Relaxed structures from a DFT study of interstitial H near the interface of SiO2 on Si0.75Ge0.25(110) strained to Si

They can include metastable forms and reference structures, such as a clean host or a free molecule. Learned potentials proposed many of the starting structures, and made any amorphous part.

A periodic cell (Ge24H7O73Si128, charge -1), relaxed in r2SCAN:
232
Lattice="10.8886 0 0 0 11.5491 0 -0.1192 0.8476 31.2664" pbc="T T T"
Si 1.422 4.06 0.453
Si 1.467 0.31 0.609
Si 2.814 5.996 0.646
Si 7.951 6.099 0.644
Si 7.919 2.17 0.694
Si 1.444 7.879 0.658
Si 2.699 9.868 0.708
Si 2.848 2.206 0.769
Si 6.672 4.149 0.85
Si 6.686 8.044 0.849
Si 8.053 9.944 0.797
Si 6.608 0.224 0.864
Si -0.002 4.117 2.434
Si 10.872 0.297 2.508
Si 9.476 2.2 2.499
Si 9.476 6.022 2.475
Ge -0.003 7.948 2.579
Si 9.515 9.921 2.62
Si 3.987 6.029 2.694
Si 3.962 9.902 2.698
Si 5.32 0.246 2.791
Si 4.016 2.183 2.78
Ge 5.381 4.123 2.815
Ge 5.357 7.984 2.791
Si 1.22 0.267 4.543
Si 8.141 2.19 4.492
Si 1.266 4.156 4.475
Si 8.18 6.039 4.499
Si 6.761 0.286 4.624
Ge 2.596 2.197 4.647
Si 2.648 6.042 4.601
Si 1.28 7.94 4.617
Ge 2.625 9.898 4.644
Ge 8.159 9.897 4.601
Si 6.833 4.125 4.667
Si 6.796 7.937 4.667
Si 10.835 0.24 6.512
Ge 9.452 2.166 6.497
Ge 10.856 4.146 6.489
Si 4.064 6.038 6.505
Si 9.481 6.083 6.468
Si 5.443 0.253 6.57
Ge 4.059 2.204 6.594
Si 5.454 4.14 6.566
Si 5.42 7.966 6.574
Si 10.847 7.975 6.557
Si 4.067 9.894 6.567
Si 9.493 9.884 6.579
Ge 8.115 6.057 8.429
Ge 1.333 0.262 8.474
Si 6.782 0.262 8.497
Si 2.692 2.216 8.538
Si 8.117 2.186 8.483
Si 1.324 4.103 8.478
Si 6.764 4.098 8.502
Ge 2.708 6.046 8.478
Si 1.327 7.992 8.483
Si 6.74 8.001 8.527
Si 2.729 9.87 8.507
Si 8.138 9.894 8.504
Si 9.485 2.184 10.406
Si -0.013 4.082 10.414
Si 4.072 6.082 10.435
Ge 9.539 6.058 10.402
Si 0.014 8.015 10.442
Si 9.509 9.896 10.422
Si -0.037 11.816 10.447
Si 4.008 2.197 10.472
Ge 5.413 4.121 10.471
Si 5.428 7.983 10.485
Si 4.032 9.859 10.474
Ge 5.404 11.811 10.456
Si 8.138 2.19 12.338
Si 2.684 2.183 12.406
Si 1.323 4.098 12.356
Si 6.784 4.091 12.426
Ge 8.139 6.05 12.391
Ge 2.682 6.062 12.363
Si 1.311 8.017 12.417
Si 6.747 7.989 12.443
Si 2.712 9.897 12.424
Ge 8.167 9.896 12.4
Si 1.346 11.802 12.368
Si 6.779 11.832 12.412
Si 4.065 2.168 14.317
Ge 9.529 2.215 14.269
Si 0.021 4.149 14.305
Ge 4.109 6.064 14.343
Si 9.542 6.06 14.309
Si 5.43 11.823 14.338
Si 5.436 4.069 14.351
Si -0.016 7.979 14.369
Si 5.438 8.03 14.407
Si 4.041 9.917 14.393
Si 9.495 9.863 14.39
Ge 0.026 11.779 14.363
Si 1.47 4.099 16.166
Ge 8.099 6.05 16.199
Si 2.791 2.166 16.279
Ge 8.22 2.19 16.294
Si 6.756 4.088 16.288
Si 2.745 6.035 16.281
Si 8.099 9.906 16.284
Si 6.773 11.825 16.27
Ge 1.319 7.973 16.383
Si 6.714 8.013 16.398
Si 2.729 9.923 16.382
Si 1.364 11.847 16.353
Si 0.207 4.193 18.087
Si 9.536 5.942 18.058
Si 4.13 2.176 18.231
Si 9.683 2.326 18.211
Si 4.059 5.993 18.221
Si 9.425 9.967 18.205
Si 5.484 11.801 18.236
Si 5.461 4.106 18.265
Si 10.686 7.97 18.281
Si -0.015 11.805 18.29
Si 5.325 7.943 18.384
Si 4.042 9.965 18.373
O 8.585 5.518 19.336
H 3.203 2.16 19.402
O 8.639 2.767 19.407
O 1.079 4.333 19.493
O 6.475 11.763 19.549
O 6.398 4.105 19.627
O 3.113 6.008 19.564
O 8.541 10.116 19.59
O 0.891 11.56 19.641
O 3.156 10.236 19.74
O 6.127 7.701 19.819
Si 7.981 4.147 19.966
Si 1.95 5.321 20.448
Si 7.456 10.896 20.505
Si 0.315 7.902 20.566
Si 1.822 10.624 20.59
O 1.041 6.521 21.04
O 1.122 9.233 21.018
H 9.878 7.948 21.205
O 6.651 9.757 21.322
Si 6.134 8.222 21.353
O 8.337 4.193 21.504
O 8.137 11.923 21.539
O 2.586 4.468 21.644
O 2.081 11.441 21.936
O 4.648 8.239 22.012
O 7.027 7.255 22.308
O 3.259 2.064 22.565
O 5.043 3.981 22.574
Si 3.457 3.662 22.725
Si 8.776 4.656 22.978
O 9.243 6.221 23.042
Si 7.841 0.876 23.063
Si 2.176 0.993 23.121
O 6.791 2.097 23.065
O 0.815 1.778 23.447
O 9.989 3.735 23.454
Si 8.135 7.314 23.518
Si 6.176 3.469 23.641
Si 4.461 8.371 23.623
O 8.439 8.915 23.668
O 9.226 1.227 23.776
O 7.376 4.535 23.797
O 7.091 11.223 23.815
O 3.213 9.308 23.986
Si 10.362 2.32 24.184
O 2.992 4.038 24.237
O 4.128 6.895 24.223
O 5.833 8.987 24.24
Si 7.255 9.758 24.429
O 2.682 11.794 24.471
O 0.784 10.085 24.827
H 0.343 9.249 24.998
Si 2.379 10.283 24.981
O 5.391 3.303 25.057
O 7.835 6.916 25.072
H 8.333 2.88 25.562
Si 3.925 3.801 25.552
O 10.566 2.576 25.763
Si 3.606 6.706 25.754
O 2.004 6.957 25.868
O 7.59 9.948 25.998
O 10.286 7.225 26.133
O 4.006 5.239 26.302
Si 8.82 6.492 26.305
O 9.097 4.935 26.374
H 6.658 0.732 26.529
O 3.284 2.683 26.506
O 2.856 10.021 26.515
O 4.374 7.851 26.588
Si 9.288 3.296 26.669
Si 0.79 7.017 26.943
Si 6.759 10.911 27.023
O 5.298 10.281 27.212
Si 4.064 9.274 27.292
O 8.126 7.08 27.651
O 1.443 1.223 27.795
O 8.123 2.714 27.754
Si 2.647 2.286 27.926
O 0.824 5.746 27.898
O 1.023 8.287 27.919
O 10.372 3.519 28.065
O 7.469 10.872 28.477
O 9.881 11.997 28.536
O 2.089 3.603 28.678
Si 0.643 4.369 28.72
O 9.674 9.409 28.727
O 3.788 1.559 28.832
O 3.847 8.873 28.852
O 7.472 4.974 29.015
Si 7.452 6.568 29.012
Si 0.551 12.102 28.95
Si 7.54 3.368 29.068
O 5.922 7.125 29.11
Si 0.347 9.16 29.075
Si 8.936 10.805 29.097
O 5.984 2.934 29.237
O 1.106 10.588 29.175
Si 4.756 7.972 29.85
Si 4.808 2.121 29.944
O 0.449 4.772 30.313
O 8.314 7.055 30.32
O 0.653 1.319 30.384
O 8.377 2.935 30.415
O 0.444 8.492 30.548
O 3.764 6.967 30.653
O 8.863 10.907 30.711
O 5.472 0.927 30.822
H 3.54 10.736 30.848
O 3.96 3.081 30.938
O 5.486 8.991 30.874
H 5.567 5.035 31.013

A periodic cell (Ge24H7O73Si128, charge -1), relaxed in r2SCAN:
232
Lattice="10.8886 0 0 0 11.5491 0 -0.1192 0.8476 31.2664" pbc="T T T"
Si 1.456 4.101 0.546
Si 1.484 0.329 0.576
Si 7.882 2.143 0.604
Si 7.949 6.066 0.626
Si 1.45 7.893 0.639
Si 2.877 2.223 0.721
Si 2.839 6.026 0.673
Si 2.704 9.879 0.683
Si 6.551 0.21 0.773
Si 6.658 4.13 0.827
Si 6.699 8.028 0.834
Si 8.034 9.947 0.776
Si 9.465 2.191 2.43
Si -0.002 0.305 2.482
Si -0.006 4.112 2.466
Si 9.479 6.02 2.459
Ge 10.877 7.956 2.552
Si 9.512 9.937 2.594
Si 5.316 0.245 2.746
Si 4.012 6.037 2.704
Si 3.965 9.897 2.675
Si 3.998 2.173 2.762
Ge 5.375 4.104 2.8
Ge 5.375 7.988 2.784
Si 8.143 2.184 4.446
Si 1.218 0.266 4.529
Si 1.265 4.15 4.492
Si 8.181 6.037 4.484
Si 6.758 0.284 4.586
Ge 2.597 2.192 4.64
Si 6.837 4.119 4.645
Si 2.647 6.042 4.593
Si 1.277 7.941 4.593
Ge 2.627 9.896 4.622
Ge 8.168 9.904 4.584
Si 6.808 7.943 4.66
Si 10.838 0.237 6.5
Si 5.445 0.25 6.542
Ge 9.45 2.161 6.464
Si 5.457 4.136 6.547
Ge 10.854 4.142 6.496
Si 4.066 6.036 6.494
Si 9.482 6.08 6.455
Si 10.848 7.973 6.539
Si 4.066 9.892 6.55
Ge 4.062 2.2 6.583
Si 5.421 7.966 6.562
Si 9.495 9.883 6.566
Ge 8.114 6.054 8.415
Ge 1.335 0.26 8.463
Si 6.781 0.258 8.475
Si 2.696 2.212 8.53
Si 8.118 2.182 8.457
Si 1.326 4.098 8.48
Si 6.764 4.094 8.487
Ge 2.71 6.042 8.47
Si 1.328 7.988 8.467
Si 6.739 7.998 8.518
Si 2.73 9.867 8.494
Si 8.138 9.89 8.49
Si 9.485 2.179 10.385
Si -0.013 4.078 10.414
Si 4.072 6.076 10.43
Ge 9.539 6.053 10.389
Si 0.016 8.01 10.428
Si 9.51 9.891 10.408
Si -0.036 11.812 10.435
Ge 5.405 11.806 10.438
Si 4.008 2.193 10.465
Ge 5.415 4.116 10.462
Si 5.427 7.978 10.478
Si 4.032 9.855 10.464
Si 8.136 2.184 12.317
Si 2.684 2.179 12.401
Si 1.322 4.093 12.359
Si 6.783 4.086 12.42
Ge 8.139 6.044 12.379
Ge 2.683 6.055 12.363
Si 1.312 8.011 12.405
Si 6.745 7.983 12.437
Si 2.713 9.892 12.419
Ge 8.166 9.889 12.386
Si 1.347 11.797 12.359
Si 6.778 11.826 12.396
Ge 9.53 2.21 14.245
Si 4.064 2.165 14.314
Si 0.021 4.144 14.312
Ge 4.106 6.055 14.35
Si 9.54 6.055 14.299
Si 5.428 11.818 14.324
Si 5.439 4.064 14.354
Si -0.015 7.971 14.357
Si 5.435 8.022 14.404
Si 4.04 9.911 14.394
Si 9.494 9.855 14.375
Ge 0.025 11.773 14.352
Si 1.468 4.09 16.182
Ge 8.102 6.047 16.193
Si 2.794 2.161 16.279
Ge 8.221 2.186 16.266
Si 6.76 4.084 16.297
Si 2.747 6.022 16.297
Si 8.089 9.895 16.263
Si 1.363 11.842 16.345
Si 6.771 11.819 16.254
Ge 1.325 7.963 16.368
Si 6.7 8.005 16.402
Si 2.725 9.917 16.387
Si 9.547 5.936 18.047
Si 0.22 4.184 18.118
Si 4.137 2.174 18.233
Si 9.683 2.318 18.179
Si 9.423 9.953 18.171
Si 5.475 11.79 18.216
Si 5.474 4.102 18.287
Si 4.048 5.971 18.252
Si 10.692 7.969 18.258
Si -0.028 11.801 18.271
Si 5.296 7.936 18.393
Si 4.016 9.973 18.397
O 8.602 2.744 19.348
O 8.57 5.516 19.309
H 3.211 2.152 19.405
O 1.068 4.32 19.544
O 6.469 11.731 19.527
O 3.135 5.941 19.621
O 8.527 10.064 19.554
O 0.863 11.577 19.635
O 6.402 4.106 19.664
O 6.115 7.675 19.817
O 3.146 10.296 19.773
Si 7.999 4.133 19.938
Si 1.933 5.319 20.503
Si 0.303 7.928 20.544
Si 7.449 10.85 20.463
Si 1.79 10.661 20.604
O 1.023 6.549 21.027
O 1.11 9.254 21.01
H 9.86 7.976 21.172
Si 6.12 8.197 21.348
O 6.648 9.729 21.308
O 8.483 4.148 21.451
O 8.147 11.878 21.489
O 2.5 4.534 21.783
O 4.634 8.221 22.004
O 1.967 11.486 21.966
O 7.014 7.231 22.308
O 4.989 4.004 22.549
O 3.14 2.106 22.576
Si 3.41 3.686 22.808
O 6.706 2.081 22.9
Si 8.842 4.662 22.924
Si 7.766 0.872 22.97
O 9.26 6.237 22.994
Si 2.12 1.005 23.177
Si 6.175 3.47 23.535
O 10.051 3.785 23.509
Si 8.14 7.308 23.496
Si 4.442 8.356 23.615
O 9.105 1.323 23.712
O 0.762 1.736 23.666
O 7.437 4.467 23.709
O 8.418 8.91 23.661
O 7.057 11.226 23.768
O 3.191 9.291 23.971
Si 10.26 2.331 24.21
O 4.129 6.88 24.218
O 5.817 8.982 24.222
O 3.076 3.963 24.371
Si 7.228 9.766 24.403
O 2.719 11.785 24.47
O 0.786 10.112 24.817
O 5.54 3.322 25.005
O 7.872 6.865 25.046
H 0.332 9.294 25.028
Si 2.386 10.281 24.98
Si 4.105 3.76 25.644
O 10.084 2.513 25.808
Si 3.666 6.677 25.769
O 2.055 6.874 25.915
O 7.574 9.968 25.966
O 10.327 7.138 26.128
O 9.075 4.872 26.334
O 4.168 5.249 26.315
Si 8.842 6.468 26.292
H 6.66 0.743 26.523
O 2.855 10.007 26.505
O 4.402 7.869 26.568
O 3.801 2.64 26.729
H 1.659 3.314 26.758
Si 9.455 3.431 26.985
Si 0.832 6.998 26.965
Si 6.754 10.92 27.015
O 5.296 10.294 27.209
Si 4.069 9.28 27.287
O 8.092 2.795 27.607
O 8.147 7.03 27.636
O 1.366 1.274 27.768
Si 2.492 2.506 27.773
O 1.026 8.319 27.868
O 0.826 5.781 27.99
O 10.405 3.605 28.282
O 7.48 10.864 28.457
O 9.874 12.003 28.537
O 9.684 9.405 28.714
O 3.836 8.871 28.842
O 3.521 1.588 28.896
Si 0.741 4.46 28.905
O 7.338 4.943 28.912
Si 0.564 12.122 28.938
Si 7.389 3.338 28.963
O 2.121 3.643 28.987
Si 7.413 6.537 28.983
O 5.875 2.826 29.052
O 5.912 7.152 29.072
Si 0.365 9.173 29.054
Si 8.945 10.801 29.088
O 1.112 10.6 29.161
Si 4.75 7.979 29.843
Si 4.678 2.082 29.854
O 8.254 2.901 30.285
O 8.297 6.965 30.29
O 0.591 1.302 30.398
O 0.405 4.913 30.444
O 0.481 8.477 30.512
O 5.432 0.908 30.728
O 3.767 6.972 30.654
O 8.859 10.885 30.7
H 3.551 10.719 30.83
O 5.492 8.989 30.864
O 4.064 3.095 30.987
H 5.566 5.061 30.981

A periodic cell (Ge24H7O73Si128, charge -1), relaxed in r2SCAN:
232
Lattice="10.8886 0 0 0 11.5491 0 -0.1192 0.8476 31.2664" pbc="T T T"
Si 7.94 2.175 0.618
Si 1.52 4.117 0.558
Si 2.866 6.067 0.64
Si 7.979 6.1 0.621
Si 1.462 7.928 0.629
Si 8.133 9.939 0.648
Si 1.53 0.36 0.653
Si 2.738 9.903 0.693
Si 6.667 0.206 0.811
Si 2.931 2.238 0.79
Si 6.702 4.154 0.837
Si 6.732 8.066 0.818
Si 9.506 2.216 2.445
Si 0.012 0.313 2.509
Si 0.026 4.139 2.458
Si 9.508 6.048 2.458
Si 9.53 9.94 2.549
Ge 0.025 7.978 2.557
Si 4.051 6.078 2.677
Si 4.017 9.919 2.676
Si 5.393 0.254 2.76
Si 4.094 2.196 2.788
Ge 5.424 4.151 2.81
Ge 5.435 8.015 2.787
Si 1.251 0.281 4.537
Si 8.173 2.208 4.455
Si 1.307 4.173 4.479
Si 8.22 6.062 4.491
Si 6.803 0.298 4.61
Ge 2.634 2.207 4.628
Si 2.687 6.066 4.574
Si 1.312 7.961 4.593
Ge 2.665 9.915 4.617
Ge 8.208 9.917 4.564
Si 6.875 4.149 4.657
Si 6.843 7.964 4.672
Si -0.023 0.255 6.504
Ge 9.48 2.181 6.469
Ge 0 4.16 6.486
Si 5.481 4.156 6.548
Si 4.091 6.056 6.486
Si 9.516 6.099 6.46
Si -0.008 7.993 6.539
Si 5.471 0.267 6.55
Ge 4.086 2.217 6.582
Si 5.447 7.984 6.565
Si 4.092 9.91 6.553
Si 9.524 9.9 6.556
Ge 8.137 6.07 8.416
Ge 1.354 0.275 8.468
Si 6.801 0.273 8.482
Si 2.714 2.228 8.526
Si 8.137 2.198 8.458
Si 1.345 4.114 8.476
Si 6.784 4.111 8.486
Ge 2.728 6.059 8.459
Si 1.347 8.005 8.471
Si 6.759 8.013 8.519
Si 2.749 9.883 8.494
Si 8.158 9.905 8.481
Si 9.494 2.193 10.389
Si -0.003 4.091 10.406
Si 4.083 6.09 10.42
Ge 9.55 6.067 10.398
Si 0.025 8.024 10.428
Si 9.519 9.905 10.406
Si -0.027 11.825 10.434
Ge 5.416 11.819 10.441
Si 4.02 2.206 10.463
Ge 5.426 4.13 10.454
Si 5.439 7.991 10.475
Si 4.044 9.867 10.465
Si 8.138 2.194 12.32
Ge 2.682 6.067 12.345
Si 2.686 2.189 12.394
Si 1.324 4.103 12.352
Si 6.786 4.096 12.413
Ge 8.142 6.055 12.388
Si 1.312 8.023 12.408
Si 6.749 7.994 12.435
Si 2.715 9.902 12.416
Ge 8.168 9.901 12.385
Si 1.348 11.807 12.357
Si 6.78 11.836 12.403
Si 4.057 2.17 14.309
Ge 9.523 2.216 14.254
Si 5.427 4.072 14.332
Si 0.013 4.15 14.3
Ge 4.099 6.066 14.329
Si 9.533 6.062 14.317
Ge 0.02 11.78 14.348
Si 5.424 11.825 14.329
Si -0.024 7.981 14.359
Si 5.43 8.032 14.395
Si 4.034 9.919 14.392
Si 9.487 9.865 14.38
Si 1.454 4.094 16.164
Ge 8.083 6.05 16.212
Si 2.776 2.161 16.268
Ge 8.205 2.192 16.275
Si 6.74 4.088 16.27
Si 2.724 6.032 16.261
Si 8.082 9.906 16.273
Si 1.348 11.842 16.341
Si 6.758 11.825 16.266
Ge 1.301 7.972 16.375
Si 6.694 8.015 16.391
Si 2.714 9.919 16.384
Si 0.192 4.188 18.089
Si 9.516 5.93 18.077
Si 4.113 2.173 18.221
Si 9.665 2.32 18.192
Si 5.436 4.105 18.238
Si 4.029 5.989 18.197
Si 9.395 9.961 18.2
Si 5.461 11.794 18.231
Si 10.659 7.968 18.271
Si -0.043 11.801 18.27
Si 5.292 7.936 18.368
Si 4.01 9.969 18.389
H 3.187 2.166 19.394
O 8.617 2.742 19.394
O 8.602 5.489 19.382
O 1.052 4.328 19.506
O 3.086 6.002 19.544
O 6.378 4.103 19.597
O 8.511 10.096 19.59
O 0.86 11.573 19.626
O 6.441 11.736 19.554
O 6.101 7.646 19.791
O 3.132 10.27 19.762
Si 7.953 4.115 19.958
Si 1.922 5.338 20.441
Si 7.401 10.841 20.504
Si 0.281 7.918 20.553
Si 1.779 10.645 20.591
O 1.013 6.539 21.024
O 1.087 9.248 21.007
H 9.848 7.957 21.204
Si 6.08 8.152 21.331
O 6.588 9.692 21.298
O 8.239 4.099 21.517
O 8.054 11.847 21.579
O 2.554 4.524 21.666
O 1.97 11.473 21.947
O 4.582 8.147 21.964
O 6.972 7.171 22.278
O 3.111 2.107 22.569
O 4.989 3.961 22.6
Si 3.389 3.689 22.748
Si 8.729 4.577 22.966
O 9.178 6.14 22.996
Si 7.704 0.788 23.088
O 6.611 1.972 23.075
Si 2.11 0.984 23.162
O 9.987 3.701 23.438
Si 8.091 7.256 23.476
O 0.736 1.69 23.647
Si 4.393 8.308 23.576
O 8.376 8.849 23.632
Si 6.098 3.385 23.652
O 9.062 1.259 23.794
O 7.393 4.338 23.868
O 3.161 9.27 23.929
O 7.045 11.133 23.897
Si 10.234 2.283 24.193
O 4.067 6.847 24.213
O 5.78 8.892 24.162
O 2.943 4.053 24.267
O 2.732 11.774 24.446
Si 7.188 9.643 24.469
O 0.793 10.137 24.829
O 7.84 6.829 25.038
Si 2.4 10.268 24.965
O 5.333 3.271 25.081
H 0.308 9.34 25.053
Si 3.881 3.804 25.579
O 10.153 2.557 25.793
Si 3.611 6.714 25.772
O 2.012 6.979 25.896
O 7.514 9.67 26.024
O 10.305 7.221 26.137
O 9.132 4.918 26.32
O 3.994 5.24 26.325
Si 8.837 6.51 26.282
O 3.215 2.696 26.525
O 2.894 10.001 26.479
O 4.413 7.85 26.572
H 6.821 12.163 26.637
Si 9.485 3.469 26.955
Si 0.812 7.101 26.971
O 5.36 10.325 27.081
Si 6.966 10.791 27.149
Si 4.161 9.319 27.243
H 8.643 11.085 27.264
O 8.131 2.856 27.604
O 8.152 7.049 27.634
O 1.333 1.357 27.846
O 0.845 5.831 27.947
O 1.041 8.378 27.913
Si 2.618 2.311 27.967
O 10.481 3.626 28.223
O 9.687 9.457 28.64
O 2.18 3.69 28.713
O 9.816 12.179 28.697
Si 0.79 4.506 28.842
O 3.907 8.94 28.811
O 7.183 10.614 28.802
O 3.723 1.53 28.858
O 7.354 4.984 28.926
Si 8.82 10.845 28.871
Si 7.458 3.387 28.978
Si 7.442 6.582 28.995
Si 0.484 12.197 29.036
O 5.944 2.852 29.08
O 5.949 7.195 29.109
Si 0.327 9.256 29.063
O 1.075 10.69 29.189
Si 4.761 8.026 29.833
Si 4.798 2.097 29.915
O 8.325 2.966 30.297
O 8.353 6.979 30.293
O 0.714 1.433 30.444
O 0.547 4.873 30.402
O 0.462 8.551 30.522
O 3.744 6.993 30.583
O 8.939 10.875 30.596
O 5.481 0.94 30.808
H 3.554 10.776 30.815
O 4.008 3.107 30.911
O 5.432 8.987 30.941
H 5.589 5.06 31.005

A periodic cell (Ge24H7O73Si128, charge -1), relaxed in r2SCAN:
232
Lattice="10.8886 0 0 0 11.5491 0 -0.1192 0.8476 31.2664" pbc="T T T"
Si 1.513 4.139 0.473
Si 1.4 7.943 0.479
Si 1.474 0.349 0.583
Si 7.912 2.171 0.64
Si 2.829 6.099 0.627
Si 7.966 6.078 0.63
Si 2.694 9.901 0.647
Si 2.878 2.225 0.739
Si 6.665 4.147 0.84
Si 6.733 8.054 0.833
Si 8.062 9.979 0.834
Si 6.606 0.233 0.89
Si 9.491 2.22 2.442
Si 0.019 4.139 2.408
Si -0.004 0.318 2.486
Si 9.5 6.047 2.451
Ge 0.037 7.967 2.499
Si 9.548 9.929 2.621
Si 3.991 6.088 2.677
Si 3.952 9.924 2.652
Si 5.295 0.277 2.788
Si 4.008 2.216 2.77
Ge 5.364 4.157 2.796
Ge 5.38 8.023 2.769
Si 8.142 2.215 4.443
Si 1.226 0.285 4.523
Si 1.269 4.183 4.459
Si 8.191 6.063 4.472
Si 6.766 0.308 4.598
Ge 2.589 2.222 4.634
Si 6.836 4.153 4.636
Si 2.653 6.071 4.583
Si 1.278 7.96 4.572
Si 6.808 7.963 4.649
Ge 2.631 9.913 4.611
Ge 8.171 9.921 4.585
Si 9.48 6.106 6.449
Si 5.446 0.273 6.545
Si 10.836 0.26 6.489
Ge 9.45 2.187 6.459
Si 5.458 4.161 6.539
Ge 10.853 4.17 6.469
Si 4.067 6.058 6.486
Si 10.849 7.996 6.522
Si 4.067 9.913 6.54
Ge 4.063 2.224 6.573
Si 5.423 7.986 6.553
Si 9.494 9.905 6.566
Ge 8.112 6.076 8.411
Ge 1.332 0.281 8.453
Si 6.779 0.279 8.476
Si 2.691 2.234 8.517
Si 8.116 2.203 8.452
Si 1.321 4.12 8.459
Si 6.763 4.115 8.479
Ge 2.706 6.063 8.457
Si 1.323 8.009 8.455
Si 6.736 8.018 8.511
Si 2.727 9.887 8.483
Si 8.135 9.911 8.487
Si 9.48 2.198 10.38
Si -0.019 4.097 10.396
Ge 5.408 4.135 10.448
Si 4.065 6.095 10.417
Ge 9.533 6.072 10.387
Si 0.011 8.029 10.418
Si 9.504 9.91 10.403
Ge 5.397 11.826 10.435
Si 10.848 11.83 10.425
Si 4.001 2.213 10.454
Si 5.42 7.997 10.469
Si 4.024 9.873 10.456
Si 8.128 2.2 12.313
Si 1.311 4.11 12.343
Ge 2.672 6.072 12.346
Si 2.673 2.196 12.388
Si 6.775 4.102 12.405
Ge 8.131 6.061 12.379
Si 1.301 8.027 12.398
Si 6.737 8 12.428
Si 2.703 9.907 12.411
Ge 8.157 9.906 12.38
Si 1.337 11.813 12.35
Si 6.768 11.842 12.393
Ge 9.517 2.223 14.247
Si 4.053 2.177 14.3
Si 5.423 4.078 14.329
Si 0.007 4.158 14.294
Ge 4.095 6.071 14.329
Si 9.524 6.069 14.307
Ge 0.014 11.786 14.344
Si 5.416 11.83 14.318
Si -0.03 7.985 14.351
Si 5.425 8.037 14.394
Si 4.027 9.924 14.386
Si 9.482 9.87 14.37
Si 1.455 4.103 16.157
Ge 8.08 6.056 16.204
Si 2.778 2.171 16.261
Ge 8.202 2.196 16.269
Si 6.738 4.094 16.269
Si 2.73 6.038 16.27
Si 8.079 9.91 16.261
Si 6.755 11.83 16.251
Si 1.353 11.851 16.335
Ge 1.303 7.974 16.365
Si 6.689 8.021 16.394
Si 2.713 9.924 16.381
Si 0.193 4.193 18.081
Si 9.518 5.938 18.064
Si 4.115 2.179 18.215
Si 9.667 2.325 18.182
Si 5.445 4.109 18.245
Si 4.035 5.99 18.215
Si 9.414 9.968 18.17
Si 5.458 11.797 18.212
Si 10.667 7.972 18.26
Si -0.031 11.811 18.264
Si 5.294 7.944 18.385
Si 4.007 9.975 18.389
H 3.19 2.166 19.388
O 8.623 2.75 19.386
O 8.6 5.502 19.368
O 1.051 4.331 19.499
O 6.447 11.738 19.529
O 6.387 4.106 19.607
O 3.102 5.984 19.57
O 8.532 10.107 19.559
O 0.859 11.583 19.629
O 6.109 7.67 19.81
O 3.136 10.288 19.765
Si 7.967 4.125 19.953
Si 1.916 5.332 20.447
Si 0.282 7.923 20.546
Si 7.434 10.866 20.467
Si 1.779 10.653 20.593
O 1.008 6.542 21.015
O 1.092 9.251 20.997
H 9.845 7.965 21.189
Si 6.127 8.19 21.344
O 6.655 9.721 21.299
O 8.288 4.116 21.508
O 8.098 11.903 21.508
O 2.517 4.512 21.687
O 4.647 8.223 22.009
O 1.966 11.469 21.959
O 7.016 7.218 22.305
O 3.117 2.101 22.591
O 4.97 3.983 22.588
Si 3.375 3.688 22.759
Si 7.724 0.836 23.011
O 6.635 2.022 23.007
Si 8.747 4.599 22.965
O 9.209 6.158 23.004
Si 2.115 0.974 23.18
O 9.989 3.714 23.468
Si 8.139 7.281 23.502
Si 6.102 3.415 23.618
Si 4.465 8.347 23.622
O 0.741 1.688 23.661
O 8.431 8.877 23.659
O 9.066 1.269 23.766
O 7.387 4.378 23.838
O 7.036 11.166 23.777
O 3.219 9.285 23.981
Si 10.237 2.284 24.197
O 4.172 6.863 24.221
O 2.953 4.047 24.288
O 5.843 8.937 24.254
Si 7.255 9.721 24.428
O 2.735 11.758 24.462
O 0.816 9.981 24.913
Si 2.399 10.251 25.001
O 5.355 3.254 25.053
O 7.883 6.842 25.058
Si 3.913 3.793 25.584
O 10.134 2.512 25.801
Si 3.656 6.701 25.757
O 2.065 6.975 25.834
H 0.385 9.913 25.797
O 7.63 9.952 25.98
O 10.341 7.116 26.164
O 4.051 5.231 26.318
Si 8.862 6.458 26.303
H 6.685 0.73 26.446
O 9.086 4.853 26.358
O 3.277 2.677 26.545
O 2.895 10.009 26.528
O 4.431 7.843 26.589
Si 0.874 6.927 26.933
Si 9.468 3.407 26.98
Si 6.794 10.928 26.997
O 5.338 10.289 27.16
Si 4.116 9.272 27.285
H 0.2 9.867 27.338
O 8.114 2.775 27.621
O 0.972 5.473 27.617
O 8.16 7.022 27.64
O 1.391 1.246 27.774
Si 2.665 2.21 27.957
O 1.094 7.941 28.143
O 10.452 3.502 28.266
O 7.459 10.97 28.462
O 9.882 11.994 28.549
O 3.768 1.417 28.844
O 2.184 3.516 28.788
Si 0.819 4.383 28.775
O 3.901 8.907 28.846
Si 0.313 9.258 28.776
O 7.358 4.94 28.904
O 9.531 9.376 28.911
Si 7.439 3.343 28.982
Si 7.445 6.538 28.993
Si 0.552 12.092 28.976
O 5.918 2.825 29.067
O 5.95 7.158 29.091
Si 8.907 10.829 29.142
O 1.147 10.633 29.297
Si 4.795 8.007 29.849
Si 4.807 2.032 29.916
O 8.281 2.919 30.316
O 0.588 4.939 30.282
O 8.332 6.923 30.306
O 0.646 1.402 30.368
O 0.422 8.591 30.409
O 3.82 6.998 30.66
O 8.799 11.097 30.735
O 5.54 0.895 30.799
H 3.579 10.8 30.829
O 4.007 3.023 30.916
O 5.539 9.029 30.857
H 5.581 5.035 30.981
